Relaxed structures from a DFT study of SiH3SiH2 adsorbed on Rh(211)

They can include metastable forms and reference structures, such as a clean host or a free molecule. Learned potentials proposed many of the starting structures, and made any amorphous part.

A slab (H5Rh72Si2), relaxed in rev-vdW-DF2 with the first 36 atoms held:
79
Lattice="10.4379 0 0 -2.0876 10.227 0 0 0 25" pbc="T T F"
Rh 9.394 0.852 6
Rh 7.307 2.557 6
Rh 5.219 4.261 6
Rh 3.131 5.966 6
Rh 1.044 7.67 6
Rh -1.044 9.375 6
Rh 3.479 0 6.778
Rh 1.392 1.704 6.778
Rh -0.696 3.409 6.778
Rh 7.654 5.114 6.778
Rh 5.567 6.818 6.778
Rh 3.479 8.523 6.778
Rh 5.915 0.852 7.556
Rh 3.827 2.557 7.556
Rh 1.74 4.261 7.556
Rh -0.348 5.966 7.556
Rh 8.002 7.67 7.556
Rh 5.915 9.375 7.556
Rh 0 0 8.334
Rh 8.35 1.704 8.334
Rh 6.263 3.409 8.334
Rh 4.175 5.114 8.334
Rh 2.088 6.818 8.334
Rh 0 8.523 8.334
Rh 2.436 0.852 9.112
Rh 0.348 2.557 9.112
Rh 8.698 4.261 9.112
Rh 6.611 5.966 9.112
Rh 4.523 7.67 9.112
Rh 2.436 9.375 9.112
Rh 6.959 0 9.89
Rh 4.871 1.704 9.89
Rh 2.783 3.409 9.89
Rh 0.696 5.114 9.89
Rh -1.392 6.818 9.89
Rh 6.959 8.523 9.89
Rh 3.145 5.946 10.622
Rh 1.021 7.676 10.619
Rh 9.386 0.848 10.658
Rh 7.3 2.544 10.658
Rh 5.212 4.245 10.654
Rh -1.061 9.366 10.651
Rh 1.384 1.691 11.405
Rh 9.726 3.395 11.4
Rh 7.63 5.096 11.412
Rh 5.544 6.809 11.438
Rh 3.475 8.505 11.422
Rh 1.378 10.197 11.428
Rh 5.899 0.821 12.202
Rh 3.837 2.551 12.185
Rh 1.736 4.258 12.182
Rh -0.36 5.967 12.186
Rh 7.991 7.673 12.187
Rh 5.905 9.38 12.217
Rh 2.049 6.783 12.872
Rh 10.427 0.021 13.023
Rh 8.368 1.714 13.031
Rh 6.274 3.4 13.034
Rh 4.198 5.083 13.039
Rh -0.042 8.54 13.008
Rh 2.412 0.865 13.705
Rh 0.347 2.591 13.717
Rh 8.728 4.259 13.713
Rh 6.626 5.93 13.71
Rh 4.483 7.585 13.888
Rh 2.348 9.363 13.859
Rh 2.764 3.378 14.425
Rh 6.927 0.07 14.508
Rh 4.817 1.707 14.46
Rh 0.755 5.191 14.516
Rh 9.033 6.78 14.451
Rh 7.01 8.482 14.503
Si 2.476 7.217 15.06
H 1.861 8.806 15.414
H 6.134 1.166 15.575
H 8.249 7.943 15.581
H 1.477 6.166 15.858
Si 5.215 8.522 15.914
H 4.884 8.175 17.339

A slab (H5Rh72Si2), relaxed in rev-vdW-DF2 with the first 36 atoms held:
79
Lattice="10.4379 0 0 -2.0876 10.227 0 0 0 25" pbc="T T F"
Rh 9.394 0.852 6
Rh 7.307 2.557 6
Rh 5.219 4.261 6
Rh 3.131 5.966 6
Rh 1.044 7.67 6
Rh -1.044 9.375 6
Rh 3.479 0 6.778
Rh 1.392 1.704 6.778
Rh -0.696 3.409 6.778
Rh 7.654 5.114 6.778
Rh 5.567 6.818 6.778
Rh 3.479 8.523 6.778
Rh 5.915 0.852 7.556
Rh 3.827 2.557 7.556
Rh 1.74 4.261 7.556
Rh -0.348 5.966 7.556
Rh 8.002 7.67 7.556
Rh 5.915 9.375 7.556
Rh 0 0 8.334
Rh 8.35 1.704 8.334
Rh 6.263 3.409 8.334
Rh 4.175 5.114 8.334
Rh 2.088 6.818 8.334
Rh 0 8.523 8.334
Rh 2.436 0.852 9.112
Rh 0.348 2.557 9.112
Rh 8.698 4.261 9.112
Rh 6.611 5.966 9.112
Rh 4.523 7.67 9.112
Rh 2.436 9.375 9.112
Rh 6.959 0 9.89
Rh 4.871 1.704 9.89
Rh 2.783 3.409 9.89
Rh 0.696 5.114 9.89
Rh -1.392 6.818 9.89
Rh 6.959 8.523 9.89
Rh 9.384 0.838 10.658
Rh 7.295 2.541 10.659
Rh 5.208 4.247 10.661
Rh 3.118 5.951 10.659
Rh 1.031 7.657 10.658
Rh -1.052 9.365 10.66
Rh 1.379 1.688 11.404
Rh 9.73 3.381 11.399
Rh 7.642 5.096 11.391
Rh 5.552 6.802 11.391
Rh 3.454 8.505 11.399
Rh 1.378 10.211 11.404
Rh 5.899 0.857 12.198
Rh 3.825 2.554 12.202
Rh 1.748 4.247 12.198
Rh -0.343 5.96 12.183
Rh 8.004 7.672 12.179
Rh 5.908 9.378 12.183
Rh 10.432 0.001 13.047
Rh 8.342 1.707 13.038
Rh 6.261 3.421 13.026
Rh 4.187 5.114 13.026
Rh 2.092 6.811 13.038
Rh 0.002 8.517 13.047
Rh 2.388 0.794 13.736
Rh 0.317 2.556 13.696
Rh 8.682 4.258 13.692
Rh 6.606 5.961 13.693
Rh 4.523 7.654 13.692
Rh 2.441 9.344 13.696
Rh 0.628 5.093 14.424
Rh 9.007 6.778 14.419
Rh 6.927 8.476 14.419
Rh 4.864 10.157 14.424
Rh 4.951 1.644 14.508
Rh 2.708 3.475 14.508
Si 3.054 1.609 15.825
H 4.914 1.579 16.159
H 2.651 3.425 16.159
Si 2.289 0.672 17.831
H 0.801 0.777 17.839
H 0.62 9.467 17.848
H 2.859 1.385 19.012

A slab (H5Rh72Si2), relaxed in rev-vdW-DF2 with the first 36 atoms held:
79
Lattice="10.4379 0 0 -2.0876 10.227 0 0 0 25" pbc="T T F"
Rh 9.394 0.852 6
Rh 7.307 2.557 6
Rh 5.219 4.261 6
Rh 3.131 5.966 6
Rh 1.044 7.67 6
Rh -1.044 9.375 6
Rh 3.479 0 6.778
Rh 1.392 1.704 6.778
Rh -0.696 3.409 6.778
Rh 7.654 5.114 6.778
Rh 5.567 6.818 6.778
Rh 3.479 8.523 6.778
Rh 5.915 0.852 7.556
Rh 3.827 2.557 7.556
Rh 1.74 4.261 7.556
Rh -0.348 5.966 7.556
Rh 8.002 7.67 7.556
Rh 5.915 9.375 7.556
Rh 0 0 8.334
Rh 8.35 1.704 8.334
Rh 6.263 3.409 8.334
Rh 4.175 5.114 8.334
Rh 2.088 6.818 8.334
Rh 0 8.523 8.334
Rh 2.436 0.852 9.112
Rh 0.348 2.557 9.112
Rh 8.698 4.261 9.112
Rh 6.611 5.966 9.112
Rh 4.523 7.67 9.112
Rh 2.436 9.375 9.112
Rh 6.959 0 9.89
Rh 4.871 1.704 9.89
Rh 2.783 3.409 9.89
Rh 0.696 5.114 9.89
Rh -1.392 6.818 9.89
Rh 6.959 8.523 9.89
Rh 9.378 0.839 10.634
Rh 7.285 2.548 10.632
Rh 5.205 4.25 10.65
Rh 3.123 5.95 10.649
Rh 1.04 7.647 10.632
Rh -1.054 9.356 10.634
Rh 1.368 1.676 11.429
Rh 9.728 3.377 11.414
Rh 7.636 5.092 11.41
Rh 5.556 6.805 11.405
Rh 3.462 8.501 11.41
Rh 1.363 10.206 11.414
Rh 5.913 0.855 12.19
Rh 3.828 2.56 12.178
Rh 1.743 4.263 12.178
Rh -0.345 5.964 12.189
Rh 8.003 7.67 12.187
Rh 5.914 9.376 12.187
Rh 8.326 1.739 13.013
Rh 6.261 3.416 13.028
Rh 4.178 5.117 13.037
Rh 2.095 6.817 13.028
Rh 0.039 8.506 13.013
Rh 0.018 0.022 13.054
Rh 8.68 4.25 13.707
Rh 6.594 5.949 13.707
Rh 4.51 7.65 13.706
Rh 2.428 9.355 13.707
Rh 2.466 0.828 13.787
Rh 0.318 2.581 13.787
Rh 4.855 1.67 14.444
Rh 2.794 3.422 14.417
Rh 0.665 5.091 14.445
Rh 9.016 6.768 14.473
Rh 6.947 8.508 14.492
Rh 4.828 10.187 14.473
H 1.669 2.045 14.942
Si 9.116 0.684 14.982
Si -1.154 9.069 14.982
H 6.151 1.125 15.525
H -0.127 6.254 15.525
H 9.58 1.198 16.315
H -0.745 9.629 16.314

A slab (H5Rh72Si2), relaxed in rev-vdW-DF2 with the first 36 atoms held:
79
Lattice="10.4379 0 0 -2.0876 10.227 0 0 0 25" pbc="T T F"
Rh 9.394 0.852 6
Rh 7.307 2.557 6
Rh 5.219 4.261 6
Rh 3.131 5.966 6
Rh 1.044 7.67 6
Rh -1.044 9.375 6
Rh 3.479 0 6.778
Rh 1.392 1.704 6.778
Rh -0.696 3.409 6.778
Rh 7.654 5.114 6.778
Rh 5.567 6.818 6.778
Rh 3.479 8.523 6.778
Rh 5.915 0.852 7.556
Rh 3.827 2.557 7.556
Rh 1.74 4.261 7.556
Rh -0.348 5.966 7.556
Rh 8.002 7.67 7.556
Rh 5.915 9.375 7.556
Rh 0 0 8.334
Rh 8.35 1.704 8.334
Rh 6.263 3.409 8.334
Rh 4.175 5.114 8.334
Rh 2.088 6.818 8.334
Rh 0 8.523 8.334
Rh 2.436 0.852 9.112
Rh 0.348 2.557 9.112
Rh 8.698 4.261 9.112
Rh 6.611 5.966 9.112
Rh 4.523 7.67 9.112
Rh 2.436 9.375 9.112
Rh 6.959 0 9.89
Rh 4.871 1.704 9.89
Rh 2.783 3.409 9.89
Rh 0.696 5.114 9.89
Rh -1.392 6.818 9.89
Rh 6.959 8.523 9.89
Rh 9.382 0.834 10.66
Rh 7.296 2.542 10.658
Rh 5.207 4.244 10.66
Rh 3.12 5.955 10.655
Rh 1.036 7.661 10.658
Rh -1.055 9.36 10.659
Rh 1.381 1.678 11.41
Rh 9.732 3.388 11.397
Rh 7.646 5.098 11.392
Rh 5.542 6.8 11.404
Rh 3.463 8.51 11.412
Rh 1.379 10.214 11.414
Rh 5.917 0.852 12.204
Rh 3.826 2.553 12.205
Rh 1.738 4.269 12.179
Rh -0.337 5.963 12.18
Rh 7.997 7.673 12.186
Rh 5.899 9.379 12.199
Rh 10.431 0.004 13.04
Rh 8.347 1.715 13.025
Rh 6.275 3.41 13.021
Rh 4.179 5.106 13.031
Rh 2.092 6.809 13.041
Rh -0.004 8.521 13.047
Rh 2.406 0.841 13.706
Rh 0.331 2.549 13.702
Rh 8.694 4.25 13.696
Rh 6.615 5.947 13.691
Rh 4.533 7.637 13.698
Rh 2.39 9.306 13.751
Rh 0.649 5.081 14.446
Rh 9.018 6.767 14.415
Rh 6.958 8.447 14.427
Rh 4.837 1.748 14.499
Rh 2.751 3.39 14.493
Rh 4.954 10.16 14.516
H 1.951 4.492 15.552
Si 3.073 10.135 15.83
H 5.025 9.936 16.129
Si 4.147 2.997 16.332
H 5.041 4.094 16.835
H 2.715 9.704 17.218
H 3.512 2.373 17.543
